Relaxed structures from a DFT study of C at the coincidence interface of Rh(111) with Ti(0001)

They can include metastable forms and reference structures, such as a clean host or a free molecule. Learned potentials proposed many of the starting structures, and made any amorphous part.

A slab (Rh96Ti52, net moment 16.6 μB), relaxed in r2SCAN with the first 29 atoms held:
148
Lattice="10.749 0 0 -5.3745 9.3089 0 0 0 32.92" pbc="T T F"
Ti 9.1 0.612 13.345
Ti -0.865 3.447 13.334
Ti 2.001 4.011 13.334
Ti 4.849 4.749 13.345
Ti 0.08 6.211 13.334
Ti 5.78 7.66 13.281
Ti -1.983 8.309 13.345
Ti 1.156 1.181 13.366
Ti 4.026 1.808 13.354
Ti 6.964 2.796 13.354
Ti -2.893 5.595 13.366
Ti 2.954 6.894 13.366
Ti 0.976 9.066 13.354
Rh -0.889 2.148 15.394
Rh 1.826 2.3 15.398
Rh -2.259 4.455 15.398
Rh 0.405 4.557 15.369
Rh 3.139 4.639 15.394
Rh 5.879 4.569 15.435
Rh -3.647 6.913 15.39
Rh -1.033 6.882 15.394
Rh 1.649 6.914 15.398
Rh 4.472 6.888 15.39
Rh 3.054 9.119 15.435
Rh -4.983 9.178 15.39
Rh -2.342 9.291 15.435
Rh 7.153 2.127 15.521
Rh 4.511 2.305 15.521
Rh 0.302 9.237 15.521
Ti 10.73 0.021 6.503
Ti 2.889 0.732 6.499
Ti 5.779 1.452 6.528
Ti 8.659 2.177 6.525
Ti 0.81 2.884 6.526
Ti 3.708 3.583 6.525
Ti 6.601 4.314 6.499
Ti -1.245 5.037 6.526
Ti 1.646 5.741 6.525
Ti 4.541 6.454 6.504
Ti -3.31 7.188 6.504
Ti -0.407 7.902 6.525
Ti 2.473 8.616 6.5
Ti 9.085 0.501 8.677
Ti 1.242 1.198 8.672
Ti 4.119 1.904 8.696
Ti 7.002 2.662 8.697
Ti -0.842 3.357 8.695
Ti 2.062 4.072 8.695
Ti 4.948 4.788 8.677
Ti -2.921 5.506 8.672
Ti -0.008 6.23 8.695
Ti 2.89 6.955 8.672
Ti 5.778 7.657 8.666
Ti -2.071 8.371 8.677
Ti 0.841 9.095 8.696
Ti 10.715 0.033 11.05
Ti 2.836 0.719 11.065
Ti 5.78 1.452 11.115
Ti 8.638 2.176 11.088
Ti 0.798 2.863 11.091
Ti 3.724 3.566 11.088
Ti 6.616 4.372 11.064
Ti -1.258 5.062 11.091
Ti 1.674 5.741 11.091
Ti 4.541 6.436 11.051
Ti -3.292 7.198 11.051
Ti -0.398 7.924 11.088
Ti 2.513 8.577 11.065
Rh 8.499 1.429 17.714
Rh 0.43 1.467 17.683
Rh 3.104 1.491 17.711
Rh 5.782 1.454 17.749
Rh -0.917 3.767 17.689
Rh 1.753 3.805 17.689
Rh 4.444 3.82 17.715
Rh 7.153 3.753 17.712
Rh -2.28 6.082 17.683
Rh 0.385 6.098 17.689
Rh 3.072 6.122 17.683
Rh 5.794 6.108 17.683
Rh -3.629 8.447 17.683
Rh -0.973 8.421 17.714
Rh 1.714 8.425 17.711
Rh 4.431 8.426 17.683
Rh 1.757 0.681 19.881
Rh 4.431 0.679 19.898
Rh 7.127 0.671 19.898
Rh 9.826 0.669 19.88
Rh 0.417 3.003 19.879
Rh 3.101 3.021 19.887
Rh 5.787 3.009 19.898
Rh 8.48 2.991 19.887
Rh -0.943 5.325 19.879
Rh 1.747 5.341 19.879
Rh 4.439 5.348 19.88
Rh 7.125 5.326 19.881
Rh -2.295 7.653 19.88
Rh 0.39 7.657 19.887
Rh 3.089 7.663 19.881
Rh 5.782 7.66 19.877
Rh -0.931 2.23 22.082
Rh 1.752 2.23 22.082
Rh 4.438 2.232 22.088
Rh 7.129 2.229 22.088
Rh -2.279 4.556 22.082
Rh 0.408 4.557 22.078
Rh 3.093 4.56 22.082
Rh 5.782 4.562 22.086
Rh -3.624 6.884 22.084
Rh -0.937 6.88 22.082
Rh 1.751 6.883 22.082
Rh 4.439 6.885 22.084
Rh -4.966 9.21 22.085
Rh -2.283 9.208 22.086
Rh 0.406 9.208 22.088
Rh 3.1 9.209 22.086
Rh 0.408 1.453 24.265
Rh 3.093 1.454 24.265
Rh 5.781 1.454 24.263
Rh 8.47 1.453 24.263
Rh -0.938 3.78 24.263
Rh 1.75 3.782 24.263
Rh 4.437 3.783 24.263
Rh 7.124 3.782 24.264
Rh -2.283 6.107 24.265
Rh 0.405 6.108 24.263
Rh 3.093 6.11 24.265
Rh 5.78 6.11 24.268
Rh -3.626 8.434 24.268
Rh -0.939 8.434 24.264
Rh 1.75 8.435 24.264
Rh 4.438 8.435 24.268
Rh 1.756 0.677 26.421
Rh 4.442 0.677 26.418
Rh 7.128 0.679 26.418
Rh 9.817 0.68 26.42
Rh 0.412 3.006 26.417
Rh 3.098 3.005 26.418
Rh 5.784 3.005 26.418
Rh 8.472 3.005 26.418
Rh -0.933 5.331 26.417
Rh 1.753 5.333 26.417
Rh 4.439 5.333 26.42
Rh 7.127 5.331 26.42
Rh -2.276 7.657 26.42
Rh 0.41 7.659 26.418
Rh 3.097 7.662 26.421
Rh 5.785 7.66 26.422

A slab (CRh96Ti52, net moment 14.2 μB), relaxed in r2SCAN with the first 29 atoms held:
149
Lattice="10.749 0 0 -5.3745 9.3089 0 0 0 32.92" pbc="T T F"
Ti 9.1 0.612 13.345
Ti -0.865 3.447 13.334
Ti 2.001 4.011 13.334
Ti 4.849 4.749 13.345
Ti 0.08 6.211 13.334
Ti 5.78 7.66 13.281
Ti -1.983 8.309 13.345
Ti 1.156 1.181 13.366
Ti 4.026 1.808 13.354
Ti 6.964 2.796 13.354
Ti -2.893 5.595 13.366
Ti 2.954 6.894 13.366
Ti 0.976 9.066 13.354
Rh -0.889 2.148 15.394
Rh 1.826 2.3 15.398
Rh -2.259 4.455 15.398
Rh 0.405 4.557 15.369
Rh 3.139 4.639 15.394
Rh 5.879 4.569 15.435
Rh -3.647 6.913 15.39
Rh -1.033 6.882 15.394
Rh 1.649 6.914 15.398
Rh 4.472 6.888 15.39
Rh 3.054 9.119 15.435
Rh -4.983 9.178 15.39
Rh -2.342 9.291 15.435
Rh 7.153 2.127 15.521
Rh 4.511 2.305 15.521
Rh 0.302 9.237 15.521
C 5.779 7.658 6.033
Ti -0.059 0.208 6.369
Ti 4.399 6.331 6.37
Ti -3.129 7.132 6.371
Ti 0.824 2.917 6.534
Ti -1.227 5.011 6.535
Ti 1.613 5.741 6.536
Ti 2.889 0.728 6.56
Ti 5.779 1.455 6.551
Ti 8.596 2.207 6.556
Ti 3.718 3.517 6.555
Ti 6.593 4.322 6.558
Ti -0.353 7.947 6.556
Ti 2.478 8.623 6.559
Ti 5.778 7.659 8.453
Ti 9.108 0.507 8.699
Ti 1.237 1.209 8.695
Ti 4.13 1.889 8.735
Ti 6.981 2.665 8.734
Ti -0.834 3.356 8.702
Ti 2.064 4.082 8.701
Ti 4.933 4.81 8.7
Ti -2.911 5.508 8.696
Ti -0.017 6.231 8.701
Ti 2.885 6.952 8.696
Ti -2.079 8.353 8.701
Ti 0.852 9.117 8.735
Ti 10.728 0 11.015
Ti 4.565 6.467 11.015
Ti -3.33 7.205 11.015
Ti 2.842 0.722 11.079
Ti 5.779 1.454 11.126
Ti 8.646 2.178 11.091
Ti 0.795 2.865 11.093
Ti 3.719 3.575 11.091
Ti 6.614 4.364 11.078
Ti -1.256 5.066 11.092
Ti 1.675 5.74 11.093
Ti -0.401 7.918 11.091
Ti 2.508 8.585 11.079
Rh 8.499 1.429 17.714
Rh 0.43 1.467 17.683
Rh 3.104 1.491 17.711
Rh 5.782 1.454 17.749
Rh -0.917 3.767 17.689
Rh 1.753 3.805 17.689
Rh 4.444 3.82 17.715
Rh 7.153 3.753 17.712
Rh -2.28 6.082 17.683
Rh 0.385 6.098 17.689
Rh 3.072 6.122 17.683
Rh 5.794 6.108 17.683
Rh -3.629 8.447 17.683
Rh -0.973 8.421 17.715
Rh 1.713 8.425 17.711
Rh 4.431 8.426 17.683
Rh 1.757 0.681 19.881
Rh 4.431 0.68 19.898
Rh 7.127 0.671 19.898
Rh 9.826 0.669 19.88
Rh 0.417 3.004 19.879
Rh 3.101 3.022 19.887
Rh 5.787 3.009 19.898
Rh 8.48 2.991 19.887
Rh -0.943 5.325 19.879
Rh 1.747 5.341 19.879
Rh 4.439 5.349 19.88
Rh 7.125 5.326 19.881
Rh -2.295 7.653 19.881
Rh 0.39 7.657 19.887
Rh 3.089 7.663 19.881
Rh 5.782 7.66 19.877
Rh -0.931 2.23 22.082
Rh 1.752 2.23 22.083
Rh 4.438 2.232 22.088
Rh 7.129 2.229 22.088
Rh -2.279 4.556 22.082
Rh 0.408 4.557 22.078
Rh 3.093 4.56 22.082
Rh 5.782 4.562 22.086
Rh -3.624 6.884 22.084
Rh -0.937 6.88 22.082
Rh 1.751 6.884 22.082
Rh 4.439 6.885 22.084
Rh -4.966 9.21 22.085
Rh -2.283 9.208 22.086
Rh 0.406 9.209 22.088
Rh 3.1 9.209 22.086
Rh 0.408 1.453 24.266
Rh 3.093 1.454 24.265
Rh 5.781 1.454 24.264
Rh 8.47 1.453 24.264
Rh -0.937 3.78 24.264
Rh 1.75 3.782 24.264
Rh 4.437 3.783 24.264
Rh 7.124 3.782 24.265
Rh -2.283 6.108 24.265
Rh 0.405 6.109 24.264
Rh 3.093 6.11 24.265
Rh 5.78 6.11 24.268
Rh -3.625 8.435 24.268
Rh -0.939 8.435 24.264
Rh 1.75 8.435 24.265
Rh 4.438 8.435 24.268
Rh 1.756 0.678 26.421
Rh 4.442 0.677 26.418
Rh 7.128 0.679 26.418
Rh 9.817 0.68 26.42
Rh 0.412 3.006 26.418
Rh 3.098 3.006 26.418
Rh 5.784 3.005 26.418
Rh 8.472 3.005 26.418
Rh -0.933 5.331 26.418
Rh 1.753 5.333 26.418
Rh 4.439 5.333 26.42
Rh 7.127 5.331 26.421
Rh -2.276 7.657 26.42
Rh 0.41 7.659 26.418
Rh 3.097 7.662 26.421
Rh 5.785 7.66 26.423

A slab (CRh96Ti52, net moment 15.8 μB), relaxed in r2SCAN with the first 29 atoms held:
149
Lattice="10.749 0 0 -5.3745 9.3089 0 0 0 32.92" pbc="T T F"
Ti 9.1 0.612 13.345
Ti -0.865 3.447 13.334
Ti 2.001 4.011 13.334
Ti 4.849 4.749 13.345
Ti 0.08 6.211 13.334
Ti 5.78 7.66 13.281
Ti -1.983 8.309 13.345
Ti 1.156 1.181 13.366
Ti 4.026 1.808 13.354
Ti 6.964 2.796 13.354
Ti -2.893 5.595 13.366
Ti 2.954 6.894 13.366
Ti 0.976 9.066 13.354
Rh -0.889 2.148 15.394
Rh 1.826 2.3 15.398
Rh -2.259 4.455 15.398
Rh 0.405 4.557 15.369
Rh 3.139 4.639 15.394
Rh 5.879 4.569 15.435
Rh -3.647 6.913 15.39
Rh -1.033 6.882 15.394
Rh 1.649 6.914 15.398
Rh 4.472 6.888 15.39
Rh 3.054 9.119 15.435
Rh -4.983 9.178 15.39
Rh -2.342 9.291 15.435
Rh 7.153 2.127 15.521
Rh 4.511 2.305 15.521
Rh 0.302 9.237 15.521
Ti 10.725 0.024 6.502
Ti 2.883 0.735 6.497
Ti 5.773 1.454 6.527
Ti 8.654 2.18 6.523
Ti 0.805 2.887 6.524
Ti 3.704 3.585 6.523
Ti 6.597 4.317 6.497
Ti -1.25 5.04 6.524
Ti 1.642 5.743 6.523
Ti 4.536 6.457 6.502
Ti -3.316 7.19 6.502
Ti -0.412 7.904 6.524
Ti 2.467 8.619 6.497
Ti 9.08 0.505 8.675
Ti 1.238 1.201 8.67
Ti 4.114 1.907 8.695
Ti 6.997 2.665 8.695
Ti -0.846 3.361 8.693
Ti 2.058 4.076 8.693
Ti 4.943 4.791 8.675
Ti -2.925 5.509 8.67
Ti -0.012 6.232 8.693
Ti 2.885 6.96 8.67
Ti 5.774 7.659 8.665
Ti -2.075 8.374 8.675
Ti 0.838 9.098 8.695
Ti 10.713 0.035 11.051
Ti 2.832 0.72 11.065
Ti 5.778 1.454 11.114
Ti 8.636 2.177 11.087
Ti 0.796 2.865 11.091
Ti 3.723 3.568 11.087
Ti 6.615 4.373 11.064
Ti -1.258 5.063 11.09
Ti 1.673 5.743 11.09
Ti 4.54 6.437 11.05
Ti -3.293 7.199 11.05
Ti -0.4 7.926 11.087
Ti 2.513 8.579 11.064
Rh 8.499 1.429 17.715
Rh 0.43 1.467 17.681
Rh 3.104 1.491 17.711
Rh 5.782 1.454 17.749
Rh -0.916 3.767 17.693
Rh 1.752 3.806 17.692
Rh 4.444 3.819 17.715
Rh 7.153 3.753 17.712
Rh -2.28 6.082 17.682
Rh 0.385 6.097 17.693
Rh 3.071 6.122 17.681
Rh 5.794 6.108 17.682
Rh -3.629 8.447 17.681
Rh -0.973 8.422 17.715
Rh 1.714 8.425 17.712
Rh 4.431 8.426 17.682
Rh 1.758 0.678 19.88
Rh 4.432 0.68 19.9
Rh 7.127 0.671 19.899
Rh 9.826 0.666 19.879
Rh 0.417 3.001 19.879
Rh 3.105 3.019 19.888
Rh 5.787 3.009 19.9
Rh 8.476 2.989 19.889
Rh -0.945 5.326 19.88
Rh 1.749 5.342 19.879
Rh 4.441 5.349 19.879
Rh 7.123 5.327 19.88
Rh -2.297 7.654 19.879
Rh 0.39 7.661 19.889
Rh 3.091 7.665 19.88
Rh 5.782 7.66 19.876
Rh -0.925 2.23 22.075
Rh 1.747 2.231 22.076
Rh 4.433 2.235 22.089
Rh 7.134 2.232 22.088
Rh -2.275 4.561 22.076
Rh 0.408 4.557 22.084
Rh 3.09 4.565 22.076
Rh 5.782 4.562 22.088
Rh -3.624 6.884 22.085
Rh -0.94 6.875 22.075
Rh 1.754 6.878 22.076
Rh 4.44 6.885 22.085
Rh -4.965 9.21 22.085
Rh -2.283 9.208 22.088
Rh 0.406 9.203 22.088
Rh 3.101 9.208 22.087
Rh 5.782 1.454 24.249
Rh 0.408 1.449 24.264
Rh 3.103 1.455 24.27
Rh 8.462 1.456 24.267
Rh -0.94 3.778 24.256
Rh 1.754 3.779 24.256
Rh 4.44 3.774 24.268
Rh 7.122 3.773 24.268
Rh -2.285 6.108 24.263
Rh 0.405 6.112 24.256
Rh 3.097 6.113 24.263
Rh 5.78 6.106 24.268
Rh -3.621 8.436 24.269
Rh -0.932 8.44 24.268
Rh 1.745 8.443 24.269
Rh 4.435 8.437 24.269
Rh 1.74 0.679 26.429
Rh 9.835 0.679 26.428
Rh 0.412 3.006 26.413
Rh 3.048 3.036 26.409
Rh 8.524 3.034 26.409
Rh -0.933 5.331 26.413
Rh 1.752 5.332 26.413
Rh 4.43 5.348 26.429
Rh 7.136 5.348 26.429
Rh -2.284 7.643 26.428
Rh 0.41 7.6 26.409
Rh 3.106 7.646 26.43
Rh 5.785 7.66 26.421
Rh 4.371 0.637 26.493
Rh 7.201 0.637 26.493
Rh 5.785 3.088 26.493
C 5.786 1.455 27.422
